Relaxed point defects in Al7BN8 (Cm)

Each is one defect in a periodic cell, named by the atoms that it adds and removes. Nearby atoms may have rearranged, and its site needn't be the most stable one. Unless it was free, the lattice is the bulk crystal's, which may come from another functional.

One interstitial As atom (Al42AsB6N48, charge -3), loosely relaxed in r2SCAN:
97
Lattice="9.7652 0 0.0056 4.8826 -9.1364 0.0028 -0.0178 0 -10.5572" pbc="T T T"
Al 9.924 -9.131 -10.531
Al 9.754 -6.063 -10.519
N 12.869 -6.086 -10.515
Al 4.969 -6.036 -10.542
N 7.992 -3.008 -10.541
N 5.506 -7.599 -9.703
Al 7.394 -7.609 -9.744
Al 2.506 -1.501 -9.742
N 5.507 -1.548 -9.651
N 10.388 -1.496 -9.688
N 10.389 -7.578 -9.617
Al 12.259 -7.578 -9.634
Al 2.481 -4.599 -9.633
N 10.373 -4.554 -9.634
N 5.487 -4.5 -9.644
Al 7.363 -4.485 -9.632
Al 7.376 -1.527 -9.647
N 7.941 -7.694 -7.922
Al 4.946 -7.571 -7.929
Al 4.961 -4.546 -7.88
Al 9.852 -4.485 -7.885
Al 4.961 -1.51 -7.893
Al 9.822 -1.504 -7.922
N 3.05 -1.408 -7.929
Al 9.856 -7.617 -7.833
N 12.807 -7.459 -7.8
N 3.056 -4.65 -7.811
N 7.943 -4.403 -7.801
N 7.919 -1.633 -7.819
N 5.687 -9.103 -7.191
B 7.314 -9.112 -7.168
N 5.59 -6.074 -7.077
N 10.61 -5.999 -7.085
Al 7.414 -6.096 -7.038
B 12.293 -6.028 -6.997
Al 2.526 -2.976 -6.99
N 5.723 -3.043 -7.031
B 7.365 -3.023 -6.998
N 10.445 -2.977 -7.012
N 5.528 -0.03 -7.006
Al 12.265 -9.114 -6.94
N 7.681 -9.125 -5.723
N 12.94 -5.981 -5.49
Al 9.817 -5.841 -5.393
N 7.912 -3.023 -5.423
Al 0.397 -0.014 -5.36
N 7.967 -6.064 -5.278
Al 5.032 -6.014 -5.337
N 3.17 -2.989 -5.258
Al 5.044 -3.049 -5.272
Al 9.801 -2.94 -5.282
Al 4.65 -0.154 -5.257
N 8.254 -0.062 -5.332
N 5.464 -7.554 -4.369
As 10.707 -7.578 -4.374
Al 12.939 -7.635 -4.364
N 5.544 -4.562 -4.352
Al 7.405 -4.553 -4.352
Al 2.523 -4.526 -4.394
N 10.391 -4.422 -4.378
N 5.585 -1.571 -4.401
Al 7.424 -1.434 -4.385
Al 7.534 -7.672 -4.287
N 10.473 -1.513 -4.337
Al 2.589 -1.477 -4.236
N 3.598 -0.005 -3.48
Al 4.835 -1.407 -2.662
Al 9.837 -4.611 -2.583
Al 4.923 -4.487 -2.59
Al 9.905 -1.521 -2.58
Al 5.171 -7.57 -2.504
N 3.022 -4.562 -2.546
N 7.93 -4.572 -2.525
N 7.983 -1.354 -2.528
N 13.012 -7.761 -2.421
Al 9.602 -7.679 -2.432
N 7.744 -7.182 -2.368
N 2.96 -1.961 -2.381
Al 2.595 -0.066 -1.866
N 5.532 -2.965 -1.754
N 10.678 -9.133 -1.673
B 12.289 -9.112 -1.717
Al 12.253 -6.176 -1.72
N 10.4 -6.111 -1.658
N 5.681 -5.944 -1.694
B 7.304 -5.941 -1.682
B 2.431 -3.149 -1.696
N 10.551 -3.106 -1.72
Al 7.369 -2.958 -1.728
N 0.751 -0.022 -1.727
N 8.067 -9.126 -0.06
N 12.808 -9.125 -0.07
N 7.879 -5.993 -0.064
N 2.991 -3.109 -0.087
Al 4.927 -9.121 -0.036
Al 4.882 -3.018 -0.044
Al 9.88 -3.042 -0.004

One interstitial As atom (Al42AsB6N48, charge -1), loosely relaxed in r2SCAN:
97
Lattice="9.7652 0 0.0056 4.8826 -9.1364 0.0028 -0.0178 0 -10.5572" pbc="T T T"
N 8.019 -9.127 -10.544
Al 9.879 -9.107 -10.543
Al 4.994 -6.123 -10.529
Al 9.753 -6.088 -10.543
N 12.897 -6.119 -10.533
Al 9.722 -0.031 -10.522
Al 7.373 -4.581 -9.808
Al 7.364 -1.492 -9.83
Al 2.537 -4.598 -9.667
N 10.453 -4.588 -9.693
Al 2.552 -1.513 -9.672
N 5.472 -1.536 -9.66
N 10.481 -1.523 -9.705
N 5.481 -7.656 -9.623
Al 7.368 -7.651 -9.639
N 10.38 -7.586 -9.62
Al 12.277 -7.626 -9.618
N 5.485 -4.553 -9.642
N 8.2 -0.741 -8.309
N 8.12 -5.08 -8.156
As 7.938 -2.955 -8.07
Al 4.905 -7.653 -7.858
Al 9.822 -7.604 -7.853
Al 9.913 -4.575 -7.914
Al 4.963 -1.504 -7.857
Al 9.904 -1.504 -7.937
N 7.919 -7.875 -7.782
N 12.782 -7.288 -7.755
N 3.052 -4.633 -7.8
Al 4.951 -4.607 -7.845
N 3.063 -1.439 -7.799
N 10.436 -9.133 -6.986
Al 12.263 -8.93 -7.03
Al 7.369 -6.255 -7.016
N 5.537 -6.119 -6.988
N 10.612 -6.077 -7.001
B 12.224 -6.034 -6.998
N 0.874 -0.013 -7.005
B 2.468 -0.029 -7.007
Al 2.532 -3.037 -6.939
N 10.484 -3.046 -6.925
N 5.542 -3.062 -6.779
B 6.982 -3.023 -6.435
N 12.737 -6.056 -5.372
N 2.98 -0.028 -5.381
N 12.873 -9.127 -5.295
Al 4.855 -6.101 -5.276
N 7.984 -6.11 -5.278
Al 9.867 -6.083 -5.278
Al 9.748 -3.047 -5.256
Al 0.113 -0.013 -5.286
Al 4.861 -0.002 -5.279
N 7.757 -3.059 -5.172
N 3.053 -3.046 -5.168
Al 4.862 -3.057 -5.068
N 5.48 -7.605 -4.369
Al 7.359 -7.617 -4.382
N 10.364 -7.63 -4.376
Al 12.243 -7.614 -4.391
Al 7.319 -4.691 -4.299
Al 2.436 -4.552 -4.331
N 5.452 -4.63 -4.31
N 10.326 -4.556 -4.341
Al 2.44 -1.54 -4.335
N 5.455 -1.477 -4.32
N 10.331 -1.539 -4.342
Al 7.324 -1.412 -4.313
N 12.785 -7.716 -2.577
Al 4.934 -7.639 -2.587
Al 9.815 -7.601 -2.596
N 7.903 -7.518 -2.559
Al 9.817 -4.593 -2.56
Al 9.817 -1.508 -2.561
N 7.905 -1.359 -2.557
N 7.904 -4.755 -2.537
Al 4.923 -4.593 -2.541
N 3.021 -4.457 -2.509
N 3.019 -1.648 -2.511
Al 4.922 -1.51 -2.548
N 10.564 -9.116 -1.753
B 12.222 -9.09 -1.765
Al 7.372 -3.052 -1.832
N 10.604 -3.052 -1.765
N 5.527 -9.134 -1.707
N 5.689 -6.119 -1.733
B 7.343 -6.142 -1.738
N 10.416 -6.107 -1.717
Al 12.254 -6.108 -1.691
B 2.455 -3.056 -1.726
N 5.534 -3.05 -1.747
Al 2.481 -0.002 -1.697
N 12.725 -9.088 -0.288
N 7.861 -6.147 -0.227
N 3.033 -3.059 -0.156
N 8.071 -3.05 -0.193
Al 4.908 -3.05 -0.013
Al 9.929 -3.05 -0.003

One interstitial As atom (Al42AsB6N48, charge +1), loosely relaxed in r2SCAN:
97
Lattice="9.7652 0 0.0056 4.8826 -9.1364 0.0028 -0.0178 0 -10.5572" pbc="T T T"
Al 9.885 -9.104 -10.544
Al 5.003 -6.121 -10.545
Al 7.382 -4.615 -9.841
Al 7.38 -1.473 -9.845
Al 7.385 -7.664 -9.657
Al 12.269 -7.564 -9.654
Al 2.543 -4.586 -9.709
N 10.461 -4.589 -9.723
Al 2.546 -1.507 -9.711
N 10.465 -1.503 -9.725
N 5.503 -7.65 -9.633
N 10.387 -7.576 -9.631
N 5.488 -4.558 -9.634
N 5.486 -1.529 -9.637
N 8.182 -4.89 -8.129
N 8.191 -1.183 -8.14
As 7.546 -3.035 -7.986
Al 4.963 -7.589 -7.864
Al 9.848 -7.64 -7.863
Al 10.014 -4.658 -7.943
Al 4.891 -4.599 -7.851
Al 4.891 -1.492 -7.853
Al 10.022 -1.428 -7.945
N 7.939 -7.816 -7.799
N 12.819 -7.41 -7.794
N 2.999 -4.659 -7.821
N 3 -1.434 -7.821
N 5.754 -9.09 -7
B 7.347 -9.106 -6.983
Al 12.29 -9.042 -7.02
Al 7.406 -6.182 -7.022
N 5.564 -6.065 -7.001
N 10.631 -6.134 -7.001
B 12.23 -6.117 -6.984
Al 2.451 -3.046 -6.979
N 10.318 -3.043 -7.032
N 5.565 -0.027 -7.001
N 5.489 -3.049 -6.736
B 6.912 -3.041 -6.246
N 12.749 -6.081 -5.409
N 2.985 -0.01 -5.413
Al 4.986 -9.129 -5.274
Al 4.872 -6.089 -5.28
N 7.986 -6.079 -5.28
Al 9.867 -6.096 -5.273
Al 9.716 -3.044 -5.264
Al 4.873 -0.003 -5.28
N 7.988 -0.012 -5.281
N 2.982 -3.046 -5.22
N 7.751 -3.047 -5.075
Al 4.79 -3.046 -5.03
N 5.491 -7.589 -4.38
Al 7.37 -7.601 -4.393
N 10.374 -7.636 -4.38
Al 12.252 -7.626 -4.392
N 10.324 -4.553 -4.373
Al 12.193 -4.565 -4.351
Al 2.429 -1.527 -4.357
N 10.325 -1.535 -4.372
N 5.439 -4.614 -4.304
N 5.44 -1.478 -4.305
Al 7.31 -4.697 -4.247
Al 7.311 -1.394 -4.246
N 12.8 -7.724 -2.567
Al 4.949 -7.621 -2.602
Al 9.833 -7.605 -2.602
N 7.919 -7.505 -2.568
Al 9.83 -4.592 -2.583
Al 9.831 -1.498 -2.583
N 7.917 -4.744 -2.495
Al 4.926 -4.581 -2.53
N 3.023 -4.443 -2.535
N 3.023 -1.649 -2.534
Al 4.927 -1.509 -2.531
N 7.919 -1.349 -2.495
B 2.463 -3.047 -1.762
Al 7.397 -3.046 -1.775
N 10.606 -3.045 -1.792
N 5.551 -9.123 -1.743
Al 7.384 -9.13 -1.721
N 10.591 -9.115 -1.735
B 12.239 -9.086 -1.734
N 5.709 -6.109 -1.736
B 7.357 -6.14 -1.736
N 10.434 -6.102 -1.742
Al 12.268 -6.098 -1.719
N 5.557 -3.045 -1.724
N 12.764 -9.068 -0.214
N 7.883 -6.159 -0.213
N 3.034 -3.047 -0.17
N 8.092 -3.045 -0.09
Al 4.907 -9.134 -0.023
N 8.047 -9.131 -0.005
Al 9.789 -6.094 -0.023
N 12.93 -6.096 -0.002
Al 4.911 -3.045 -0.005
Al 9.967 -3.046 -0.038

One interstitial As atom (Al42AsB6N48, charge +3), loosely relaxed in r2SCAN:
97
Lattice="9.7652 0 0.0056 4.8826 -9.1364 0.0028 -0.0178 0 -10.5572" pbc="T T T"
Al 4.993 -6.114 -10.497
Al 9.758 -6.098 -10.516
N 12.886 -6.063 -10.488
Al 4.85 -3.112 -10.508
Al 9.95 -3.035 -10.54
N 3.153 -0.02 -10.517
Al 9.723 -0.015 -10.525
Al 9.855 -9.053 -10.444
Al 2.527 -1.522 -9.656
N 5.624 -1.537 -9.668
N 10.46 -1.507 -9.695
N 5.465 -7.66 -9.601
Al 7.347 -7.688 -9.601
N 10.404 -7.57 -9.574
Al 2.45 -4.596 -9.596
N 5.499 -4.56 -9.588
Al 7.362 -4.625 -9.595
N 10.314 -4.582 -9.604
Al 12.285 -7.559 -9.549
As 7.337 -2.114 -8.821
N 8.282 -0.748 -8.297
Al 10.02 -1.393 -7.913
N 7.944 -7.805 -7.775
Al 4.919 -7.616 -7.82
Al 9.847 -7.627 -7.809
N 2.984 -4.662 -7.771
Al 4.874 -4.656 -7.826
Al 9.817 -4.568 -7.81
Al 4.906 -1.553 -7.777
N 3.044 -1.444 -7.808
N 12.778 -7.317 -7.711
N 7.878 -4.592 -7.707
N 5.775 -9.088 -6.956
Al 12.282 -8.942 -6.951
N 10.563 -6.081 -6.973
B 12.208 -6.043 -6.966
Al 2.452 -3.044 -6.965
N 10.35 -2.986 -7.028
N 5.575 -0.047 -6.987
B 7.354 -9.102 -6.939
Al 7.355 -6.244 -6.926
N 5.526 -6.121 -6.948
N 5.661 -3.17 -6.931
B 7.161 -3.546 -6.772
N 12.733 -6.077 -5.359
N 7.815 -3.174 -5.449
N 3.003 -0.035 -5.378
Al 9.747 -3.071 -5.294
Al 4.892 -0.029 -5.258
N 8.009 -6.185 -5.222
Al 4.863 -6.116 -5.234
Al 9.879 -6.122 -5.233
N 3.098 -3.057 -5.241
Al 4.95 -3.093 -5.185
Al 0.127 -0.023 -5.232
N 8.006 -0.043 -5.226
Al 12.246 -7.632 -4.38
N 10.359 -4.56 -4.353
Al 2.476 -4.542 -4.354
Al 2.467 -1.572 -4.362
Al 7.371 -1.588 -4.371
N 10.356 -1.584 -4.359
Al 7.361 -7.654 -4.327
N 10.376 -7.671 -4.325
N 5.481 -7.615 -4.32
Al 7.37 -4.727 -4.341
N 5.501 -4.617 -4.292
N 5.498 -1.534 -4.343
Al 9.79 -7.583 -2.579
Al 9.889 -4.63 -2.577
N 7.972 -1.823 -2.574
Al 9.844 -1.598 -2.58
Al 4.92 -1.55 -2.614
Al 4.981 -7.635 -2.548
N 7.902 -7.576 -2.472
N 12.795 -7.574 -2.549
N 7.977 -4.948 -2.529
Al 4.966 -4.569 -2.533
N 3.072 -4.39 -2.501
N 3.045 -1.667 -2.502
Al 7.458 -3.417 -1.816
N 10.677 -9.112 -1.681
B 7.354 -6.211 -1.698
N 5.714 -6.107 -1.691
N 10.447 -6.126 -1.676
B 2.481 -3.062 -1.719
N 10.629 -3.097 -1.728
Al 2.462 -0.059 -1.67
N 0.617 -0.05 -1.715
B 12.162 -8.483 -1.611
Al 12.276 -5.958 -1.647
N 5.643 -2.986 -1.635
Al 7.027 -1.366 -0.855
N 12.748 -8.921 -0.337
N 7.876 -6.133 -0.083
N 3.017 -3.07 -0.102
N 8.007 -2.959 -0.005

One interstitial As atom (Al42AsB6N48, charge +5), loosely relaxed in r2SCAN:
97
Lattice="9.7652 0 0.0056 4.8826 -9.1364 0.0028 -0.0178 0 -10.5572" pbc="T T T"
Al 14.566 -9.121 -10.478
N 12.883 -6.058 -10.522
Al 4.974 -6.003 -10.528
Al 9.821 -3.078 -10.531
Al 4.825 -2.975 -10.528
N 7.96 -3.018 -10.518
N 7.819 -9.12 -10.403
N 12.701 -9.122 -10.237
Al 7.225 -7.476 -9.79
Al 2.259 -1.585 -9.72
N 5.404 -7.574 -9.572
N 10.45 -7.591 -9.564
Al 2.476 -4.587 -9.629
N 10.352 -4.612 -9.601
N 5.47 -4.466 -9.601
Al 7.342 -4.504 -9.636
N 10.221 -1.531 -9.564
Al 12.492 -7.47 -9.473
Al 7.498 -1.622 -9.458
N 5.418 -1.39 -9.542
Al 4.001 -0.045 -8.983
N 8.207 -7.471 -8.054
Al 9.805 -4.458 -7.856
Al 5.014 -7.61 -7.767
As 9.996 -7.394 -7.818
N 3.071 -4.707 -7.771
Al 4.98 -4.615 -7.827
N 7.927 -4.389 -7.774
Al 9.786 -1.56 -7.772
N 3.098 -1.327 -7.781
N 12.845 -7.416 -7.653
Al 5.17 -1.655 -7.702
N 7.86 -1.674 -7.646
N 10.397 -9.009 -7.049
N 5.61 -6.109 -6.958
Al 7.43 -6.022 -6.969
N 10.641 -6.006 -6.958
Al 12.322 -9.095 -6.942
B 12.39 -6.031 -6.908
Al 2.531 -3.102 -6.938
N 5.743 -3.135 -6.909
B 7.377 -3.102 -6.888
N 10.464 -3.032 -6.948
N 0.859 -0.06 -6.945
B 2.321 -0.357 -6.721
N 12.792 -6.043 -5.373
N 7.896 -3.087 -5.362
N 2.964 -0.054 -5.394
Al 9.737 -9.118 -5.226
N 12.882 -9.128 -5.233
Al 4.931 -6.081 -5.225
N 8.023 -6.112 -5.246
Al 9.863 -6.054 -5.159
Al 4.995 -3.082 -5.182
N 3.136 -3.036 -5.223
Al 9.788 -3.05 -5.215
Al 0.1 -0.003 -5.168
N 10.378 -7.622 -4.374
Al 12.266 -7.594 -4.412
N 5.491 -1.489 -4.387
Al 7.375 -1.53 -4.42
N 5.498 -7.595 -4.325
Al 7.353 -7.586 -4.34
N 5.507 -4.595 -4.294
Al 7.379 -4.611 -4.325
Al 2.511 -4.524 -4.316
N 10.402 -4.541 -4.313
Al 2.474 -1.595 -4.28
N 10.378 -1.545 -4.307
N 12.809 -7.753 -2.574
Al 9.798 -7.571 -2.592
Al 4.922 -1.534 -2.592
N 7.917 -1.348 -2.578
Al 4.984 -7.612 -2.544
N 7.907 -7.503 -2.501
N 7.917 -4.672 -2.501
Al 9.836 -4.568 -2.545
Al 4.948 -4.531 -2.529
N 3.03 -4.426 -2.48
N 3.025 -1.633 -2.464
Al 9.85 -1.492 -2.536
B 12.185 -9.119 -2.271
N 10.691 -9.113 -1.893
Al 7.367 -9.128 -1.652
N 5.698 -6.064 -1.705
N 10.424 -6.11 -1.691
Al 12.259 -6.089 -1.69
B 7.325 -6.019 -1.721
B 2.437 -3.062 -1.698
N 5.527 -2.989 -1.674
Al 7.36 -3.015 -1.698
N 10.57 -3.038 -1.697
N 5.506 -9.123 -1.629
N 7.852 -6.021 -0.167
Al 10.913 -9.117 -0.098
N 2.95 -3.039 -0.091
Al 9.737 -6.062 -0.009

One interstitial As atom (Al42AsB6N48, charge -2, atomic moments summing to 0.5 μB), loosely relaxed in r2SCAN:
97
Lattice="9.7652 0 0.0056 4.8826 -9.1364 0.0028 -0.0178 0 -10.5572" pbc="T T T"
N 8.028 -9.135 -10.543
Al 9.896 -9.117 -10.548
N 12.9 -6.164 -10.51
Al 4.995 -6.133 -10.522
Al 9.771 -6.109 -10.534
Al 9.676 -0.046 -10.471
Al 7.381 -4.592 -9.814
Al 7.382 -1.494 -9.824
Al 2.545 -4.625 -9.662
N 10.463 -4.597 -9.697
Al 2.554 -1.519 -9.665
N 5.477 -1.541 -9.655
N 10.49 -1.548 -9.709
N 5.496 -7.654 -9.625
Al 7.369 -7.662 -9.639
Al 12.327 -7.728 -9.557
N 10.403 -7.606 -9.614
N 5.491 -4.56 -9.637
N 8.301 -0.449 -8.509
N 8.154 -5.03 -8.177
As 7.889 -2.92 -7.997
Al 9.861 -1.499 -7.954
Al 4.865 -7.686 -7.869
Al 9.836 -7.603 -7.852
Al 9.946 -4.582 -7.911
N 7.925 -7.852 -7.786
N 3.035 -4.621 -7.8
Al 4.938 -4.599 -7.828
Al 4.968 -1.519 -7.837
N 3.057 -1.415 -7.798
N 12.763 -7.245 -7.693
N 10.443 -9.129 -6.995
Al 12.28 -8.963 -7.049
Al 7.371 -6.218 -7.033
N 5.535 -6.128 -7.001
N 10.6 -6.071 -6.983
B 12.217 -6.017 -6.97
N 0.874 -0.022 -7.005
B 2.465 -0.03 -7.02
Al 2.532 -3.02 -6.936
N 10.478 -3.047 -6.932
N 5.456 -3.066 -6.796
B 6.948 -2.881 -6.413
N 12.738 -6.037 -5.354
N 2.985 -0.025 -5.379
N 12.887 -9.12 -5.302
Al 4.859 -6.1 -5.284
N 7.98 -6.107 -5.286
Al 9.859 -6.08 -5.27
Al 9.73 -3.048 -5.253
Al 0.121 -0.011 -5.285
Al 4.866 -0.007 -5.288
N 3.036 -3.045 -5.155
Al 4.85 -3.06 -5.085
N 7.777 -3.068 -5.12
N 5.485 -7.603 -4.365
Al 7.36 -7.612 -4.389
N 10.364 -7.632 -4.382
Al 12.248 -7.611 -4.407
Al 7.326 -1.43 -4.353
Al 7.321 -4.678 -4.312
N 5.449 -4.629 -4.309
N 10.327 -4.559 -4.332
Al 2.433 -4.549 -4.315
Al 2.441 -1.536 -4.329
N 5.448 -1.482 -4.325
N 10.338 -1.536 -4.338
N 12.786 -7.717 -2.597
Al 4.933 -7.647 -2.581
Al 9.813 -7.61 -2.602
N 7.9 -7.527 -2.562
Al 9.812 -4.605 -2.558
Al 4.918 -1.521 -2.557
Al 9.809 -1.504 -2.56
N 7.895 -1.365 -2.58
N 7.899 -4.769 -2.533
Al 4.924 -4.599 -2.541
N 3.02 -4.467 -2.49
N 3.015 -1.657 -2.503
N 10.548 -9.126 -1.773
B 12.216 -9.116 -1.801
Al 7.377 -3.052 -1.834
N 10.6 -3.06 -1.769
N 5.69 -6.122 -1.73
B 7.348 -6.145 -1.739
N 10.419 -6.119 -1.716
Al 12.258 -6.135 -1.673
B 2.458 -3.067 -1.72
N 5.538 -3.055 -1.743
N 0.634 -0.004 -1.687
Al 2.471 -0.01 -1.686
N 12.7 -9.115 -0.358
N 7.874 -6.158 -0.227
N 8.074 -3.065 -0.181
N 3.039 -3.073 -0.149
Al 4.915 -3.055 -0.005
Al 9.939 -3.063 -0.01

One interstitial As atom (Al42AsB6N48, atomic moments summing to 0.6 μB), loosely relaxed in r2SCAN:
97
Lattice="9.7652 0 0.0056 4.8826 -9.1364 0.0028 -0.0178 0 -10.5572" pbc="T T T"
Al 0.005 -0.004 -10.552
N 8.045 -9.133 -10.537
Al 9.906 -9.113 -10.522
Al 5.024 -6.113 -10.524
Al 9.771 -6.088 -10.548
N 12.928 -6.095 -10.535
Al 7.407 -4.602 -9.811
Al 7.406 -1.488 -9.812
Al 2.561 -4.582 -9.677
N 10.478 -4.583 -9.701
Al 2.562 -1.51 -9.677
N 10.479 -1.508 -9.702
Al 7.401 -7.654 -9.631
N 5.513 -7.649 -9.614
N 10.395 -7.578 -9.61
Al 12.284 -7.575 -9.628
N 5.515 -4.548 -9.622
N 5.514 -1.541 -9.623
N 8.19 -5.115 -8.161
N 8.193 -0.965 -8.17
As 7.875 -3.042 -8.008
Al 9.98 -4.661 -7.929
Al 9.981 -1.429 -7.93
N 7.937 -7.879 -7.769
Al 4.952 -7.61 -7.846
Al 9.836 -7.619 -7.842
N 12.819 -7.348 -7.765
N 3.044 -4.645 -7.796
Al 4.949 -4.593 -7.837
Al 4.95 -1.498 -7.836
N 3.045 -1.448 -7.797
N 5.771 -9.112 -6.981
Al 12.283 -8.973 -7.001
Al 7.4 -6.253 -7.002
N 5.566 -6.088 -6.979
N 10.651 -6.115 -6.98
B 12.251 -6.082 -6.976
Al 2.492 -3.046 -6.959
N 10.38 -3.045 -6.982
B 2.484 -0.008 -6.98
N 5.567 -0.003 -6.978
N 5.554 -3.046 -6.763
B 6.978 -3.045 -6.356
N 12.76 -6.069 -5.375
N 2.995 -0.023 -5.382
Al 5.001 -9.135 -5.262
Al 9.761 -9.135 -5.262
N 12.884 -9.129 -5.265
Al 4.878 -6.093 -5.266
N 8.001 -6.099 -5.266
Al 9.884 -6.092 -5.26
N 3.026 -3.046 -5.196
Al 9.736 -3.045 -5.242
Al 4.844 -3.046 -5.057
N 7.763 -3.047 -5.118
N 5.501 -7.594 -4.361
Al 7.38 -7.612 -4.371
N 10.384 -7.633 -4.359
Al 12.262 -7.617 -4.369
Al 7.326 -4.693 -4.271
Al 2.45 -4.557 -4.335
N 5.457 -4.615 -4.302
N 10.341 -4.553 -4.349
Al 2.449 -1.535 -4.335
N 5.458 -1.477 -4.303
N 10.341 -1.538 -4.348
Al 7.327 -1.4 -4.271
N 12.81 -7.715 -2.551
Al 4.958 -7.625 -2.582
Al 9.841 -7.603 -2.58
N 7.929 -7.515 -2.553
Al 9.839 -4.591 -2.561
Al 9.839 -1.5 -2.561
N 7.925 -4.748 -2.517
Al 4.94 -4.582 -2.528
N 3.038 -4.446 -2.513
N 3.037 -1.648 -2.513
Al 4.939 -1.509 -2.529
N 7.927 -1.346 -2.517
Al 7.399 -3.046 -1.803
N 10.623 -3.045 -1.769
N 5.558 -9.125 -1.717
Al 7.394 -9.134 -1.694
N 10.596 -9.117 -1.725
B 12.249 -9.088 -1.73
N 5.714 -6.109 -1.727
B 7.367 -6.141 -1.732
N 10.441 -6.101 -1.715
Al 12.277 -6.096 -1.691
B 2.478 -3.048 -1.734
N 5.561 -3.045 -1.727
N 12.765 -9.074 -0.224
N 7.884 -6.154 -0.225
N 3.056 -3.047 -0.152
N 8.095 -3.045 -0.151
Al 4.936 -3.045 0.003
Al 9.96 -3.046 -0.016

One interstitial As atom (Al42AsB6N48, charge +2, atomic moments summing to 0.7 μB), loosely relaxed in r2SCAN:
97
Lattice="9.7652 0 0.0056 4.8826 -9.1364 0.0028 -0.0178 0 -10.5572" pbc="T T T"
Al 9.9 -9.117 -10.539
Al 5.017 -6.108 -10.543
Al 7.388 -4.647 -9.821
N 10.465 -4.595 -9.752
N 10.466 -1.493 -9.752
Al 7.387 -1.444 -9.82
Al 7.384 -7.675 -9.657
Al 12.266 -7.551 -9.653
Al 2.55 -4.576 -9.74
Al 2.55 -1.513 -9.739
N 5.499 -7.649 -9.627
N 10.382 -7.575 -9.623
N 5.517 -4.542 -9.609
N 5.516 -1.547 -9.608
N 8.198 -4.979 -8.137
N 8.196 -1.112 -8.137
Al 10.069 -4.794 -8
Al 10.067 -1.295 -8
Al 9.827 -7.666 -7.859
Al 4.945 -7.56 -7.862
Al 4.896 -4.583 -7.852
Al 4.898 -1.505 -7.85
N 7.927 -7.83 -7.791
N 12.811 -7.397 -7.786
N 2.961 -4.641 -7.832
As 8.189 -3.047 -7.788
N 2.962 -1.444 -7.828
N 10.087 -3.045 -7.081
N 5.752 -9.05 -6.977
B 7.342 -9.085 -6.962
Al 12.266 -9.018 -7
Al 7.383 -6.21 -7.004
N 10.634 -6.175 -6.975
N 5.547 -6.051 -6.996
B 12.223 -6.148 -6.956
Al 2.447 -3.045 -7.01
N 5.548 -0.037 -6.994
N 5.563 -3.044 -6.812
B 6.942 -3.045 -6.34
N 12.74 -6.085 -5.407
N 2.975 -0.007 -5.413
Al 4.968 -9.12 -5.26
Al 4.861 -6.09 -5.275
N 7.972 -6.078 -5.27
Al 9.849 -6.106 -5.257
N 2.966 -3.045 -5.265
Al 4.861 -0.001 -5.274
N 7.973 -0.013 -5.269
Al 9.672 -3.044 -5.191
Al 4.807 -3.045 -5.091
N 7.717 -3.045 -5.102
N 5.481 -7.584 -4.375
Al 7.358 -7.6 -4.381
N 10.364 -7.641 -4.373
Al 12.24 -7.628 -4.377
N 10.323 -4.553 -4.381
Al 12.196 -4.565 -4.357
Al 2.43 -1.526 -4.363
N 10.322 -1.535 -4.379
N 5.419 -4.604 -4.318
N 5.418 -1.487 -4.317
Al 7.287 -4.692 -4.243
Al 7.286 -1.399 -4.242
N 12.795 -7.726 -2.561
Al 4.944 -7.613 -2.599
Al 9.827 -7.612 -2.597
N 7.914 -7.502 -2.565
Al 9.826 -4.595 -2.582
Al 9.827 -1.494 -2.581
N 7.915 -4.73 -2.491
Al 4.916 -4.57 -2.538
N 3.012 -4.437 -2.542
N 3.01 -1.655 -2.543
Al 4.915 -1.519 -2.537
N 7.915 -1.36 -2.49
N 5.55 -9.117 -1.751
B 2.458 -3.046 -1.771
Al 7.386 -3.046 -1.75
N 10.588 -3.044 -1.789
Al 7.383 -9.13 -1.723
N 10.587 -9.125 -1.736
B 12.23 -9.084 -1.736
N 5.705 -6.099 -1.74
B 7.348 -6.145 -1.739
N 10.433 -6.107 -1.749
Al 12.266 -6.098 -1.721
N 5.551 -3.044 -1.721
N 12.758 -9.059 -0.213
N 7.876 -6.169 -0.218
N 3.046 -3.045 -0.18
Al 4.897 -9.115 -0.045
Al 9.78 -6.11 -0.043
N 12.943 -6.089 -0.004
Al 4.928 -3.044 -0.001
N 8.043 -3.045 -0.021
Al 9.943 -3.044 -0.039
N 3.178 0 -0.01
